Relaxed point defects in BaPtSi3 (I4mm)

Each is one defect in a periodic cell, named by the atoms that it adds and removes. Nearby atoms may have rearranged, and its site needn't be the most stable one. Unless it was free, the lattice is the bulk crystal's, which may come from another functional.

One Ba vacancy (Ba9Pt10Si30), relaxed in r2SCAN:
49
Lattice="-8.8478 4.4239 0 -4.4239 -8.8478 0 -8.8478 -4.4239 10.0803" pbc="T T T"
Ba -8.849 -4.434 0.077
Ba -4.411 -4.427 0.074
Ba -8.86 0.002 0.075
Ba -4.419 0.01 0.074
Pt -11.075 -6.633 1.54
Pt -6.625 -6.639 1.541
Pt -11.066 -2.222 1.539
Pt -2.209 -2.201 1.544
Pt -6.634 -2.212 1.571
Si -6.444 -8.843 2.519
Si -13.277 -6.449 2.526
Si -11.253 -4.426 2.511
Si -13.27 -2.395 2.524
Si -8.85 -6.643 2.631
Si -6.612 -4.426 2.637
Si -8.853 -2.235 2.639
Si -4.42 -2.202 2.646
Si -11.055 0 2.632
Si -6.654 0.005 2.639
Si -8.885 -8.822 4.022
Si -13.269 -4.417 4.046
Si -8.813 -4.442 4.003
Si -13.257 0.033 4.022
Si -8.864 -0.039 4.023
Ba -15.468 -6.616 5.091
Ba -11.078 -6.617 5.093
Ba -15.465 -2.219 5.095
Ba -11.066 -2.24 5.094
Ba -6.637 -2.215 5.13
Pt -13.279 -8.874 6.609
Pt -8.852 -8.82 6.608
Pt -13.252 -4.424 6.638
Pt -8.844 -4.429 6.584
Pt -13.284 0.007 6.609
Si -13.275 -11.113 7.739
Si -15.493 -8.874 7.679
Si -11.066 -8.831 7.685
Si -13.254 -6.653 7.68
Si -17.687 -6.62 7.675
Si -8.852 -6.586 7.738
Si -15.486 -4.415 7.686
Si -13.271 -2.2 7.687
Si -15.529 -0.017 7.743
Si -11.001 -4.421 7.751
Si -15.405 -11.129 9.115
Si -19.986 -6.717 9.108
Si -15.483 -6.634 9.054
Si -10.981 -6.556 9.116
Si -15.568 -2.132 9.117
